Relaxed crystal structures

CuZnFe4O8 (R3m), relaxed in r2SCAN:
{"group": "R3m", "cell": {"a": 5.932, "c": 14.473}, "sites": [["Cu", "3a", 0, 0, 0], ["Zn", "3a", 0, 0, 0.3761], ["Fe", "3a", 0, 0, 0.6228], ["Fe", "9b", 0.1682, 0.8318, 0.8322], ["O", "3a", 0, 0, 0.2412], ["O", "3a", 0, 0, 0.7542], ["O", "9b", 0.155, 0.845, 0.0882], ["O", "9b", 0.1732, 0.8268, 0.5784]]}

CuCdFe4O8 (Cm), relaxed in r2SCAN:
{"group": "Cm", "cell": {"a": 10.339, "b": 6.074, "c": 6.157, "beta": 126.19}, "sites": [["Cu", "2a", 0, 0, 0], ["Cd", "2a", 0.3753, 0, 0.6225], ["Fe", "2a", 0.0051, 0, 0.5102], ["Fe", "2a", 0.6291, 0, 0.3891], ["Fe", "4b", 0.2527, 0.2467, 0.009], ["O", "2a", 0.2283, 0, 0.1977], ["O", "2a", 0.2462, 0, 0.7874], ["O", "2a", 0.7547, 0, 0.2489], ["O", "2a", 0.7668, 0, 0.7907], ["O", "4b", 0.0222, 0.2183, 0.7569], ["O", "4b", 0.4979, 0.2544, 0.2714]]}

LiFe4AlO8 (R3m), relaxed in r2SCAN:
{"group": "R3m", "cell": {"a": 5.863, "c": 14.303}, "sites": [["Al", "3a", 0, 0, 0], ["Li", "3a", 0, 0, 0.3722], ["Fe", "3a", 0, 0, 0.6225], ["Fe", "9b", 0.171, 0.829, 0.8287], ["O", "3a", 0, 0, 0.2381], ["O", "3a", 0, 0, 0.7525], ["O", "9b", 0.1494, 0.8506, 0.0795], ["O", "9b", 0.1805, 0.8195, 0.5818]]}

LiCuFe4O8 (R3m), relaxed in r2SCAN:
{"group": "R3m", "cell": {"a": 5.901, "c": 14.36}, "sites": [["Cu", "3a", 0, 0, 0], ["Li", "3a", 0, 0, 0.371], ["Fe", "3a", 0, 0, 0.6243], ["Fe", "9b", 0.1707, 0.8293, 0.8308], ["O", "3a", 0, 0, 0.2387], ["O", "3a", 0, 0, 0.7546], ["O", "9b", 0.1529, 0.8471, 0.0835], ["O", "9b", 0.1742, 0.8258, 0.5792]]}

ZnNiFe4O8 (R3m), relaxed in r2SCAN:
{"group": "R3m", "cell": {"a": 5.937, "c": 14.395}, "sites": [["Ni", "3a", 0, 0, 0], ["Zn", "3a", 0, 0, 0.3772], ["Fe", "3a", 0, 0, 0.6225], ["Fe", "9b", 0.1683, 0.8317, 0.8325], ["O", "3a", 0, 0, 0.2415], ["O", "3a", 0, 0, 0.7548], ["O", "9b", 0.1549, 0.8451, 0.0882], ["O", "9b", 0.1735, 0.8265, 0.5791]]}

LiNiFe4O8 (R3m), relaxed in r2SCAN:
{"group": "R3m", "cell": {"a": 5.886, "c": 14.278}, "sites": [["Ni", "3a", 0, 0, 0], ["Li", "3a", 0, 0, 0.3742], ["Fe", "3a", 0, 0, 0.6222], ["Fe", "9b", 0.1707, 0.8293, 0.8305], ["O", "3a", 0, 0, 0.2397], ["O", "3a", 0, 0, 0.7537], ["O", "9b", 0.1526, 0.8474, 0.0857], ["O", "9b", 0.1764, 0.8236, 0.5787]]}

NaCuFe4O8 (R3m), relaxed in r2SCAN:
{"group": "R3m", "cell": {"a": 6.01, "c": 14.612}, "sites": [["Cu", "3a", 0, 0, 0], ["Na", "3a", 0, 0, 0.3752], ["Fe", "3a", 0, 0, 0.6244], ["Fe", "9b", 0.1706, 0.8294, 0.8317], ["O", "3a", 0, 0, 0.2335], ["O", "3a", 0, 0, 0.7543], ["O", "9b", 0.1428, 0.8572, 0.0849], ["O", "9b", 0.1726, 0.8274, 0.5776]]}

LiAgFe4O8 (R3m), relaxed in r2SCAN:
{"group": "R3m", "cell": {"a": 5.961, "c": 14.827}, "sites": [["Ag", "3a", 0, 0, 0], ["Li", "3a", 0, 0, 0.3723], ["Fe", "3a", 0, 0, 0.6248], ["Fe", "9b", 0.1706, 0.8294, 0.8319], ["O", "3a", 0, 0, 0.2386], ["O", "3a", 0, 0, 0.7543], ["O", "9b", 0.1595, 0.8405, 0.092], ["O", "9b", 0.1677, 0.8323, 0.5746]]}

LiCuFe4O8 (C2/m), relaxed in r2SCAN:
{"group": "C2/m", "cell": {"a": 10.086, "b": 5.853, "c": 5.851, "beta": 125.53}, "sites": [["Cu", "2a", 0, 0, 0], ["Li", "2c", 0, 0, 0.5], ["Fe", "4e", 0.25, 0.25, 0], ["Fe", "4i", 0.377, 0, 0.6374], ["O", "4i", 0.2465, 0, 0.2399], ["O", "4i", 0.2494, 0, 0.7696], ["O", "8j", 0.0087, 0.242, 0.768]]}

LiCuFe4O8 (R3m), relaxed in r2SCAN:
{"group": "R3m", "cell": {"a": 5.86, "c": 14.208}, "sites": [["Li", "3a", 0, 0, 0], ["Cu", "3a", 0, 0, 0.3828], ["Fe", "3a", 0, 0, 0.619], ["Fe", "9b", 0.1683, 0.8317, 0.8326], ["O", "3a", 0, 0, 0.2471], ["O", "3a", 0, 0, 0.7517], ["O", "9b", 0.1543, 0.8457, 0.092], ["O", "9b", 0.1741, 0.8259, 0.5745]]}

LiCoFe4O8 (R3m), relaxed in r2SCAN:
{"group": "R3m", "cell": {"a": 5.813, "c": 14.055}, "sites": [["Co", "3a", 0, 0, 0], ["Li", "3a", 0, 0, 0.3742], ["Fe", "3a", 0, 0, 0.6236], ["Fe", "9b", 0.1722, 0.8278, 0.8307], ["O", "3a", 0, 0, 0.2405], ["O", "3a", 0, 0, 0.7587], ["O", "9b", 0.1493, 0.8507, 0.082], ["O", "9b", 0.1808, 0.8192, 0.5802]]}

LiFe4ScO8 (R3m), relaxed in r2SCAN:
{"group": "R3m", "cell": {"a": 5.929, "c": 14.846}, "sites": [["Sc", "3a", 0, 0, 0], ["Li", "3a", 0, 0, 0.375], ["Fe", "3a", 0, 0, 0.6222], ["Fe", "9b", 0.1709, 0.8291, 0.8293], ["O", "3a", 0, 0, 0.2371], ["O", "3a", 0, 0, 0.7515], ["O", "9b", 0.1547, 0.8453, 0.0869], ["O", "9b", 0.1727, 0.8273, 0.5753]]}
